Relaxed structures: Fm-3m Pd(111) on Pnma TiSi(001)

7 cells of Pd(111) on 2 of TiSi(001), with [12-3] along [010]; the film is strained by +2.9% and −0.5% in the plane and −0.9% along its normal. The learned potential PET-MAD placed the film on the substrate, for up to three pairs of terminations. DFT then relaxed up to 6 Å on each side of the interface, with the rest of the substrate held and the rest of the film rigid, and the same atoms of each slab alone.

The interface (Pd42Si20Ti20), relaxed in r2SCAN+rVV10:
82
Lattice="-7.2539 0 0 -3.6269 -6.4998 0 0 0 38.4" pbc="T T F"
Si -8.162 -6.284 7.237
Si -4.535 -6.284 7.237
Ti -6.35 -4.592 7.335
Ti -2.723 -4.592 7.335
Si -8.163 -2.946 8.162
Si -4.536 -2.946 8.162
Ti -6.349 -1.117 8.397
Ti -2.722 -1.117 8.397
Ti -8.162 -5.337 9.685
Ti -4.535 -5.337 9.685
Si -6.348 -3.519 9.72
Si -2.721 -3.519 9.72
Ti -8.161 -2.097 10.845
Ti -4.534 -2.097 10.845
Si -6.348 -0.286 10.796
Si -2.721 -0.286 10.796
Ti -6.347 -4.393 12.132
Ti -2.72 -4.393 12.132
Si -8.161 -6.214 12.215
Si -4.534 -6.214 12.215
Si -8.161 -2.964 13.265
Si -4.534 -2.964 13.265
Ti -6.347 -1.161 13.328
Ti -2.72 -1.158 13.326
Ti -8.162 -5.36 14.622
Ti -4.537 -5.363 14.613
Si -6.348 -3.546 14.719
Si -2.723 -3.536 14.698
Si -6.342 -0.322 15.717
Si -2.73 -0.324 15.734
Ti -8.167 -2.17 15.93
Ti -4.538 -2.172 15.938
Si -8.164 -6.239 17.128
Si -4.533 -6.245 17.081
Ti -6.35 -4.417 17.138
Ti -2.727 -4.37 17.089
Ti -6.357 -1.22 18.233
Ti -2.71 -1.157 18.305
Si -8.177 -3.09 18.459
Si -4.547 -3.082 18.472
Pd -4.224 -5.423 19.209
Pd -8.582 -5.445 19.275
Pd -6.394 -3.758 19.942
Pd -2.734 -3.219 20.036
Pd -7.811 -1.464 20.256
Pd -4.909 -1.495 20.295
Pd -6.377 -6.451 20.453
Pd -3.326 -5.769 21.9
Pd -8.452 -3.913 22.17
Pd -5.829 -4.788 22.424
Pd -3.86 -2.989 22.411
Pd -6.436 -2.054 22.471
Pd -4.423 -0.103 22.475
Pd -1.814 -1.166 22.556
Pd -2.822 -4.267 24.511
Pd -4.885 -6.06 24.604
Pd -7.49 -5.127 24.611
Pd -8.052 -2.417 24.633
Pd -5.999 -0.481 24.603
Pd -5.425 -3.288 24.651
Pd -3.408 -1.435 24.664
Pd -6.524 -6.417 26.831
Pd -9.115 -5.488 26.831
Pd -4.452 -4.559 26.831
Pd -7.042 -3.631 26.831
Pd -2.379 -2.702 26.831
Pd -4.97 -1.774 26.831
Pd -7.56 -0.845 26.831
Pd -3.444 -5.817 29.024
Pd -6.034 -4.888 29.024
Pd -8.625 -3.959 29.024
Pd -3.962 -3.031 29.024
Pd -6.552 -2.102 29.024
Pd -1.889 -1.174 29.024
Pd -4.48 -0.245 29.024
Pd -5.022 -6.144 31.251
Pd -7.612 -5.215 31.251
Pd -2.949 -4.287 31.251
Pd -5.54 -3.358 31.251
Pd -8.131 -2.43 31.251
Pd -3.467 -1.501 31.251
Pd -6.058 -0.573 31.251

The strained slab of Fm-3m Pd(111) alone (Pd42), relaxed in r2SCAN+rVV10:
42
Lattice="-7.2539 0 0 -3.6269 -6.4998 0 0 0 25.6" pbc="T T F"
Pd -6.4 -6.371 7.279
Pd -8.993 -5.442 7.28
Pd -4.331 -4.515 7.278
Pd -6.921 -3.585 7.278
Pd -2.257 -2.658 7.279
Pd -4.847 -1.73 7.279
Pd -7.438 -0.802 7.28
Pd -3.337 -5.779 9.505
Pd -5.926 -4.85 9.506
Pd -8.518 -3.922 9.506
Pd -3.853 -2.993 9.506
Pd -6.444 -2.067 9.505
Pd -1.782 -1.135 9.505
Pd -4.373 -0.207 9.505
Pd -4.933 -6.116 11.702
Pd -7.524 -5.186 11.703
Pd -2.861 -4.259 11.703
Pd -5.45 -3.329 11.703
Pd -8.041 -2.401 11.701
Pd -3.378 -1.472 11.702
Pd -5.969 -0.544 11.701
Pd -6.526 -6.449 13.901
Pd -9.117 -5.521 13.901
Pd -4.454 -4.592 13.901
Pd -7.044 -3.664 13.901
Pd -2.381 -2.735 13.901
Pd -4.972 -1.806 13.901
Pd -7.562 -0.878 13.901
Pd -3.446 -5.849 16.094
Pd -6.036 -4.921 16.094
Pd -8.627 -3.992 16.094
Pd -3.964 -3.064 16.094
Pd -6.554 -2.135 16.094
Pd -1.891 -1.207 16.094
Pd -4.482 -0.278 16.094
Pd -5.024 -6.177 18.322
Pd -7.614 -5.248 18.322
Pd -2.951 -4.32 18.322
Pd -5.542 -3.391 18.322
Pd -8.133 -2.462 18.322
Pd -3.469 -1.534 18.322
Pd -6.06 -0.605 18.322
